Relaxed structures from a DFT study of the aqueous cleavage of the Si-Si bond of Si(OH)3-SiH3 (a cluster model of silicon) by HF; 4 further explicit waters

They can include metastable forms and fragments. Learned potentials proposed many of the starting structures.

The reactants' complex (1 F, 15 H, 7 O and 2 Si atoms, singlet), relaxed in B3LYP-D4 in a continuum of water:
25
pbc="F F F"
O 1.223 1.168 -0.663
Si 0.037 1.73 0.314
O -1.463 1.46 -0.288
O 0.243 0.894 1.748
Si 0.293 4.032 0.643
F -1.698 -2.593 1.088
O 2.094 -2.468 -0.241
O 0.442 -1.839 1.765
O 0.61 -1.064 -2.066
O -1.944 -1.084 -1.104
H 1.048 0.371 -1.23
H 0.418 -0.849 1.775
H -0.349 1.11 2.487
H 0.062 4.771 -0.626
H -0.678 4.519 1.659
H 1.667 4.332 1.124
H -1.711 0.543 -0.577
H 2.099 -3.419 -0.426
H 1.603 -2.057 -0.993
H 1.092 -2.091 1.047
H -0.725 -2.255 1.405
H -0.354 -1.152 -1.861
H 0.691 -1.085 -3.031
H -1.959 -1.691 -0.325
H -2.74 -1.281 -1.621

The products' complex (1 F, 15 H, 7 O and 2 Si atoms, singlet), relaxed in B3LYP-D4 in a continuum of water:
25
pbc="F F F"
O 0.833 1.175 -0.336
Si -0.628 1.372 -1.025
O -1.291 -0.016 -1.538
O -1.635 2.179 -0.061
Si -0.874 -2.057 1.203
F -0.445 2.323 -2.323
O -1.447 2.016 2.58
O 0.281 -1.953 -2.61
O 2.41 -0.663 -1.385
O 1.099 1.037 2.426
H 1.094 1.089 1.443
H -0.737 -0.717 -1.963
H -1.476 -0.752 1.553
H -1.752 -2.775 0.247
H -0.733 -2.875 2.435
H 0.463 -1.858 0.599
H 0.268 -2.031 -3.577
H -1.586 2.109 0.937
H -1.457 2.903 2.972
H 0.071 -2.841 -2.279
H 1.76 -1.204 -1.891
H 1.47 0.506 -0.731
H 3.025 -0.315 -2.049
H 1.798 1.645 2.709
H -0.511 1.703 2.664

An intermediate (1 F, 15 H, 7 O and 2 Si atoms, singlet), relaxed in B3LYP-D4 in a continuum of water:
25
pbc="F F F"
O -0.923 1.156 0.623
Si -1.24 0.354 -0.833
O -0.319 -1.077 -0.283
O -0.114 0.528 -2.087
Si -3.26 -0.816 -1.143
F -2.097 1.784 -1.43
O 2.148 -1.147 0.065
O -0.076 0.122 2.98
O 2.531 -0.255 2.451
O 2.592 0.587 -1.796
H -1.33 2.033 0.682
H -0.74 -1.558 0.444
H 2.995 0.596 2.469
H -3.271 -2.201 -0.587
H -4.417 -0.099 -0.534
H -3.562 -0.942 -2.599
H -0.343 1.263 -2.675
H 1.089 -1.13 -0.057
H 2.479 -0.486 -0.633
H -0.421 0.517 2.138
H -0.304 0.759 3.674
H 2.352 -0.769 0.995
H 1.593 -0.054 2.725
H 1.621 0.603 -1.995
H 3.016 0.234 -2.594

An intermediate (1 F, 15 H, 7 O and 2 Si atoms, singlet), relaxed in B3LYP-D4 in a continuum of water:
25
pbc="F F F"
O -0.311 1.565 -0.031
Si -0.727 0.858 -1.504
O 0.096 -0.746 -0.893
O 0.44 0.833 -2.699
Si -2.796 -0.225 -1.75
F -1.435 2.325 -2.087
O 2.662 -0.623 -0.424
O 0.085 0.442 2.404
O 2.731 -0.244 2.265
O -0.94 -1.817 1.287
H -0.586 2.492 0.041
H -0.309 -1.199 -0.091
H 3.291 0.503 2.526
H -2.793 -1.676 -1.421
H -3.819 0.428 -0.884
H -3.265 -0.088 -3.157
H 0.387 1.588 -3.303
H 1.097 -0.711 -0.733
H 3.126 -1.449 -0.632
H -0.08 0.92 1.551
H -0.311 0.985 3.102
H 2.758 -0.503 0.558
H 1.803 0.063 2.414
H -0.478 -2.62 1.572
H -0.624 -1.101 1.889

An intermediate (1 F, 15 H, 7 O and 2 Si atoms, singlet), relaxed in B3LYP-D4 in a continuum of water:
25
pbc="F F F"
O -0.967 1.049 0.99
Si 0.119 2.003 0.265
O -0.529 3.272 -0.524
O 1.124 1.247 -0.766
Si -3.1 -0.307 -0.916
F 1.073 2.566 1.437
O 1.469 -1.975 0.486
O 0.296 -1.156 -1.723
O -0.15 -1.213 2.285
O 3.276 -0.153 0.366
H -1.735 0.63 0.382
H -1.218 3.798 -0.089
H 0.288 -0.995 3.123
H -4.172 -1.273 -0.44
H -3.922 0.461 -1.937
H -2.417 -1.259 -1.906
H 0.813 0.414 -1.207
H 2.248 -1.304 0.503
H -0.683 -1.208 -1.762
H 0.617 -1.499 -2.573
H 0.982 -1.777 -0.375
H 0.825 -1.698 1.255
H -0.471 -0.351 1.918
H 3.554 0.2 1.226
H 2.68 0.527 -0.017
